Relaxed crystal structures

CsCu4Sn2 (R-3m), relaxed in r2SCAN+rVV10:
{"group": "R-3m", "cell": {"a": 4.132, "c": 31.24}, "sites": [["Cs", "3a", 0, 0, 0], ["Sn", "6c", 0, 0, 0.2378], ["Cu", "6c", 0, 0, 0.1516], ["Cu", "6c", 0, 0, 0.462]]}

NaCu2Sn (R-3m), relaxed in r2SCAN+rVV10:
{"group": "R-3m", "cell": {"a": 4.124, "c": 35.618}, "sites": [["Na", "6c", 0, 0, 0.3776], ["Sn", "6c", 0, 0, 0.2285], ["Cu", "6c", 0, 0, 0.1527], ["Cu", "6c", 0, 0, 0.4666]]}

Cu4Sn2I (R-3m), relaxed in r2SCAN+rVV10:
{"group": "R-3m", "cell": {"a": 4.038, "c": 29.24}, "sites": [["I", "3a", 0, 0, 0], ["Sn", "6c", 0, 0, 0.2483], ["Cu", "6c", 0, 0, 0.1524], ["Cu", "6c", 0, 0, 0.4594]]}

CsCu7Sn8 (P-3m1), relaxed in r2SCAN+rVV10:
{"group": "P-3m1", "cell": {"a": 4.108, "c": 23.511}, "sites": [["Cs", "1a", 0, 0, 0], ["Cu", "1b", 0, 0, 0.5], ["Cu", "2c", 0, 0, 0.3936], ["Cu", "2c", 0, 0, 0.2875], ["Cu", "2c", 0, 0, 0.1803], ["Sn", "2d", "1/3", "2/3", 0.4463], ["Sn", "2d", "1/3", "2/3", 0.6596], ["Sn", "2d", "1/3", "2/3", 0.2287], ["Sn", "2d", "1/3", "2/3", 0.8704]]}

RbCu9Sn4 (R-3m), relaxed in r2SCAN+rVV10:
{"group": "R-3m", "cell": {"a": 4.099, "c": 52.502}, "sites": [["Rb", "3a", 0, 0, 0], ["Cu", "3b", 0, 0, 0.5], ["Sn", "6c", 0, 0, 0.1407], ["Sn", "6c", 0, 0, 0.2802], ["Cu", "6c", 0, 0, 0.4522], ["Cu", "6c", 0, 0, 0.2297], ["Cu", "6c", 0, 0, 0.0883], ["Cu", "6c", 0, 0, 0.4068]]}

Cu3Sn (P-3m1), relaxed in r2SCAN+rVV10:
{"group": "P-3m1", "cell": {"a": 5.052, "c": 11.761}, "sites": [["Cu", "1a", 0, 0, 0], ["Cu", "2d", "1/3", "2/3", 0.1742], ["Cu", "3e", 0.5, 0, 0], ["Cu", "6i", 0.1666, 0.8334, 0.8262], ["Sn", "2c", 0, 0, 0.369], ["Sn", "2d", "1/3", "2/3", 0.6307]]}

Cu2SnP (R-3m), relaxed in r2SCAN:
{"group": "R-3m", "cell": {"a": 3.932, "c": 31.203}, "sites": [["P", "6c", 0, 0, 0.4163], ["Cu", "6c", 0, 0, 0.3438], ["Cu", "6c", 0, 0, 0.0411], ["Sn", "6c", 0, 0, 0.2049]]}

CsCu7Sn8 (P-3m1), relaxed in LDA:
{"group": "P-3m1", "cell": {"a": 4.056, "c": 23.136}, "sites": [["Cs", "1a", 0, 0, 0], ["Cu", "1b", 0, 0, 0.5], ["Cu", "2c", 0, 0, 0.3931], ["Cu", "2c", 0, 0, 0.2865], ["Cu", "2c", 0, 0, 0.179], ["Sn", "2d", "1/3", "2/3", 0.4462], ["Sn", "2d", "1/3", "2/3", 0.6606], ["Sn", "2d", "1/3", "2/3", 0.2282], ["Sn", "2d", "1/3", "2/3", 0.8723]]}

CsCu15Sn16 (P-3m1), relaxed in r2SCAN+rVV10:
{"group": "P-3m1", "cell": {"a": 4.112, "c": 43.448}, "sites": [["Cs", "1a", 0, 0, 0], ["Cu", "1b", 0, 0, 0.5], ["Cu", "2c", 0, 0, 0.0973], ["Cu", "2c", 0, 0, 0.1553], ["Cu", "2c", 0, 0, 0.2127], ["Cu", "2c", 0, 0, 0.2701], ["Cu", "2c", 0, 0, 0.3276], ["Cu", "2c", 0, 0, 0.3851], ["Cu", "2c", 0, 0, 0.4426], ["Sn", "2d", "1/3", "2/3", 0.93], ["Sn", "2d", "1/3", "2/3", 0.1236], ["Sn", "2d", "1/3", "2/3", 0.8162], ["Sn", "2d", "1/3", "2/3", 0.2411], ["Sn", "2d", "1/3", "2/3", 0.7013], ["Sn", "2d", "1/3", "2/3", 0.3565], ["Sn", "2d", "1/3", "2/3", 0.5862], ["Sn", "2d", "1/3", "2/3", 0.4713]]}

Cu3Sn4I (R-3m), relaxed in r2SCAN+rVV10:
{"group": "R-3m", "cell": {"a": 4.093, "c": 36.995}, "sites": [["I", "3a", 0, 0, 0], ["Cu", "3b", 0, 0, 0.5], ["Cu", "6c", 0, 0, 0.4321], ["Sn", "6c", 0, 0, 0.1318], ["Sn", "6c", 0, 0, 0.2678]]}

Cu3Sn4I (P-3m1), relaxed in r2SCAN+rVV10:
{"group": "P-3m1", "cell": {"a": 4.126, "c": 12.421}, "sites": [["I", "1a", 0, 0, 0], ["Cu", "1b", 0, 0, 0.5], ["Cu", "2c", 0, 0, 0.3001], ["Sn", "2d", "1/3", "2/3", 0.3923], ["Sn", "2d", "1/3", "2/3", 0.7997]]}

Cu15Sn16I (R-3m), relaxed in r2SCAN+rVV10:
{"group": "R-3m", "cell": {"a": 4.108, "c": 126.962}, "sites": [["I", "3a", 0, 0, 0], ["Cu", "3b", 0, 0, 0.5], ["Cu", "6c", 0, 0, 0.3621], ["Cu", "6c", 0, 0, 0.3818], ["Cu", "6c", 0, 0, 0.4016], ["Cu", "6c", 0, 0, 0.4213], ["Cu", "6c", 0, 0, 0.441], ["Cu", "6c", 0, 0, 0.4606], ["Cu", "6c", 0, 0, 0.4803], ["Sn", "6c", 0, 0, 0.3143], ["Sn", "6c", 0, 0, 0.275], ["Sn", "6c", 0, 0, 0.2356], ["Sn", "6c", 0, 0, 0.1962], ["Sn", "6c", 0, 0, 0.0384], ["Sn", "6c", 0, 0, 0.078], ["Sn", "6c", 0, 0, 0.1175], ["Sn", "6c", 0, 0, 0.1569]]}

Cu3Sn4I (C2/m), relaxed in r2SCAN+rVV10:
{"group": "C2/m", "cell": {"a": 7.166, "b": 4.048, "c": 12.827, "beta": 104.9}, "sites": [["Cu", "2a", 0, 0, 0], ["I", "2d", 0, 0.5, 0.5], ["Cu", "4i", 0.0938, 0, 0.2029], ["Sn", "4i", 0.3778, 0, 0.1042], ["Sn", "4i", 0.8121, 0, 0.3015]]}

Cu15Sn16Br (R-3m), relaxed in r2SCAN+rVV10:
{"group": "R-3m", "cell": {"a": 4.102, "c": 126.144}, "sites": [["Br", "3a", 0, 0, 0], ["Cu", "3b", 0, 0, 0.5], ["Cu", "6c", 0, 0, 0.361], ["Cu", "6c", 0, 0, 0.3809], ["Cu", "6c", 0, 0, 0.4008], ["Cu", "6c", 0, 0, 0.4207], ["Cu", "6c", 0, 0, 0.4405], ["Cu", "6c", 0, 0, 0.4603], ["Cu", "6c", 0, 0, 0.4802], ["Sn", "6c", 0, 0, 0.3156], ["Sn", "6c", 0, 0, 0.2759], ["Sn", "6c", 0, 0, 0.2361], ["Sn", "6c", 0, 0, 0.1964], ["Sn", "6c", 0, 0, 0.0374], ["Sn", "6c", 0, 0, 0.0774], ["Sn", "6c", 0, 0, 0.1171], ["Sn", "6c", 0, 0, 0.1568]]}

Cu19Sn20I (R-3m), relaxed in r2SCAN+rVV10:
{"group": "R-3m", "cell": {"a": 4.109, "c": 157.032}, "sites": [["I", "3a", 0, 0, 0], ["Cu", "3b", 0, 0, 0.5], ["Cu", "6c", 0, 0, 0.3566], ["Cu", "6c", 0, 0, 0.3725], ["Cu", "6c", 0, 0, 0.3885], ["Cu", "6c", 0, 0, 0.4045], ["Cu", "6c", 0, 0, 0.4204], ["Cu", "6c", 0, 0, 0.4363], ["Cu", "6c", 0, 0, 0.4522], ["Cu", "6c", 0, 0, 0.4682], ["Cu", "6c", 0, 0, 0.4841], ["Sn", "6c", 0, 0, 0.3179], ["Sn", "6c", 0, 0, 0.2862], ["Sn", "6c", 0, 0, 0.2542], ["Sn", "6c", 0, 0, 0.2224], ["Sn", "6c", 0, 0, 0.1906], ["Sn", "6c", 0, 0, 0.031], ["Sn", "6c", 0, 0, 0.0631], ["Sn", "6c", 0, 0, 0.095], ["Sn", "6c", 0, 0, 0.1269], ["Sn", "6c", 0, 0, 0.1587]]}

Cu19Sn20I (P3m1), relaxed in r2SCAN+rVV10:
{"group": "P3m1", "cell": {"a": 4.115, "c": 105.207}, "sites": [["Sn", "1c", "2/3", "1/3", 0], ["I", "1b", "1/3", "2/3", 0.0199], ["I", "1a", 0, 0, 0.9803], ["Sn", "1c", "2/3", "1/3", 0.0484], ["Sn", "1c", "2/3", "1/3", 0.0954], ["Sn", "1c", "2/3", "1/3", 0.1431], ["Sn", "1c", "2/3", "1/3", 0.1907], ["Sn", "1c", "2/3", "1/3", 0.2381], ["Sn", "1c", "2/3", "1/3", 0.2855], ["Sn", "1c", "2/3", "1/3", 0.333], ["Sn", "1c", "2/3", "1/3", 0.3804], ["Sn", "1c", "2/3", "1/3", 0.4279], ["Sn", "1c", "2/3", "1/3", 0.4753], ["Sn", "1c", "2/3", "1/3", 0.5228], ["Sn", "1c", "2/3", "1/3", 0.5702], ["Sn", "1c", "2/3", "1/3", 0.6177], ["Sn", "1c", "2/3", "1/3", 0.6651], ["Sn", "1c", "2/3", "1/3", 0.7125], ["Sn", "1c", "2/3", "1/3", 0.76], ["Sn", "1c", "2/3", "1/3", 0.8074], ["Sn", "1c", "2/3", "1/3", 0.855], ["Sn", "1c", "2/3", "1/3", 0.9027], ["Sn", "1c", "2/3", "1/3", 0.9498], ["Sn", "1b", "1/3", "2/3", 0.071], ["Sn", "1b", "1/3", "2/3", 0.1193], ["Sn", "1b", "1/3", "2/3", 0.1669], ["Sn", "1b", "1/3", "2/3", 0.2143], ["Sn", "1b", "1/3", "2/3", 0.2619], ["Sn", "1b", "1/3", "2/3", 0.3093], ["Sn", "1b", "1/3", "2/3", 0.3567], ["Sn", "1b", "1/3", "2/3", 0.4042], ["Sn", "1b", "1/3", "2/3", 0.4516], ["Sn", "1b", "1/3", "2/3", 0.499], ["Sn", "1b", "1/3", "2/3", 0.5465], ["Sn", "1b", "1/3", "2/3", 0.5939], ["Sn", "1b", "1/3", "2/3", 0.6414], ["Sn", "1b", "1/3", "2/3", 0.6888], ["Sn", "1b", "1/3", "2/3", 0.7362], ["Sn", "1b", "1/3", "2/3", 0.7837], ["Sn", "1b", "1/3", "2/3", 0.8312], ["Sn", "1b", "1/3", "2/3", 0.8788], ["Sn", "1b", "1/3", "2/3", 0.9272], ["Cu", "1a", 0, 0, 0.0598], ["Cu", "1a", 0, 0, 0.0838], ["Cu", "1a", 0, 0, 0.1076], ["Cu", "1a", 0, 0, 0.1313], ["Cu", "1a", 0, 0, 0.155], ["Cu", "1a", 0, 0, 0.1788], ["Cu", "1a", 0, 0, 0.2025], ["Cu", "1a", 0, 0, 0.2263], ["Cu", "1a", 0, 0, 0.25], ["Cu", "1a", 0, 0, 0.2737], ["Cu", "1a", 0, 0, 0.2974], ["Cu", "1a", 0, 0, 0.3211], ["Cu", "1a", 0, 0, 0.3449], ["Cu", "1a", 0, 0, 0.3686], ["Cu", "1a", 0, 0, 0.3923], ["Cu", "1a", 0, 0, 0.416], ["Cu", "1a", 0, 0, 0.4397], ["Cu", "1a", 0, 0, 0.4635], ["Cu", "1a", 0, 0, 0.4872], ["Cu", "1a", 0, 0, 0.5109], ["Cu", "1a", 0, 0, 0.5346], ["Cu", "1a", 0, 0, 0.5583], ["Cu", "1a", 0, 0, 0.5821], ["Cu", "1a", 0, 0, 0.6058], ["Cu", "1a", 0, 0, 0.6295], ["Cu", "1a", 0, 0, 0.6532], ["Cu", "1a", 0, 0, 0.6769], ["Cu", "1a", 0, 0, 0.7007], ["Cu", "1a", 0, 0, 0.7244], ["Cu", "1a", 0, 0, 0.7481], ["Cu", "1a", 0, 0, 0.7718], ["Cu", "1a", 0, 0, 0.7956], ["Cu", "1a", 0, 0, 0.8193], ["Cu", "1a", 0, 0, 0.8431], ["Cu", "1a", 0, 0, 0.8668], ["Cu", "1a", 0, 0, 0.8905], ["Cu", "1a", 0, 0, 0.9143], ["Cu", "1a", 0, 0, 0.9383]]}

Cu19Sn20I (P-3m1), relaxed in r2SCAN+rVV10:
{"group": "P-3m1", "cell": {"a": 4.103, "c": 105.147}, "sites": [["I", "2d", "1/3", "2/3", 0.4841], ["Sn", "2d", "1/3", "2/3", 0.0103], ["Sn", "2d", "1/3", "2/3", 0.0582], ["Sn", "2d", "1/3", "2/3", 0.1059], ["Sn", "2d", "1/3", "2/3", 0.1536], ["Sn", "2d", "1/3", "2/3", 0.2011], ["Sn", "2d", "1/3", "2/3", 0.2486], ["Sn", "2d", "1/3", "2/3", 0.2962], ["Sn", "2d", "1/3", "2/3", 0.3438], ["Sn", "2d", "1/3", "2/3", 0.3915], ["Sn", "2d", "1/3", "2/3", 0.4392], ["Sn", "2d", "1/3", "2/3", 0.9661], ["Sn", "2d", "1/3", "2/3", 0.9179], ["Sn", "2d", "1/3", "2/3", 0.8703], ["Sn", "2d", "1/3", "2/3", 0.8227], ["Sn", "2d", "1/3", "2/3", 0.7751], ["Sn", "2d", "1/3", "2/3", 0.7276], ["Sn", "2d", "1/3", "2/3", 0.68], ["Sn", "2d", "1/3", "2/3", 0.6323], ["Sn", "2d", "1/3", "2/3", 0.5846], ["Sn", "2d", "1/3", "2/3", 0.5363], ["Cu", "2c", 0, 0, 0.0226], ["Cu", "2c", 0, 0, 0.0464], ["Cu", "2c", 0, 0, 0.0702], ["Cu", "2c", 0, 0, 0.094], ["Cu", "2c", 0, 0, 0.1179], ["Cu", "2c", 0, 0, 0.1416], ["Cu", "2c", 0, 0, 0.1654], ["Cu", "2c", 0, 0, 0.1892], ["Cu", "2c", 0, 0, 0.213], ["Cu", "2c", 0, 0, 0.2368], ["Cu", "2c", 0, 0, 0.2605], ["Cu", "2c", 0, 0, 0.2843], ["Cu", "2c", 0, 0, 0.3081], ["Cu", "2c", 0, 0, 0.3319], ["Cu", "2c", 0, 0, 0.3557], ["Cu", "2c", 0, 0, 0.3795], ["Cu", "2c", 0, 0, 0.4033], ["Cu", "2c", 0, 0, 0.4272], ["Cu", "2c", 0, 0, 0.4509]]}
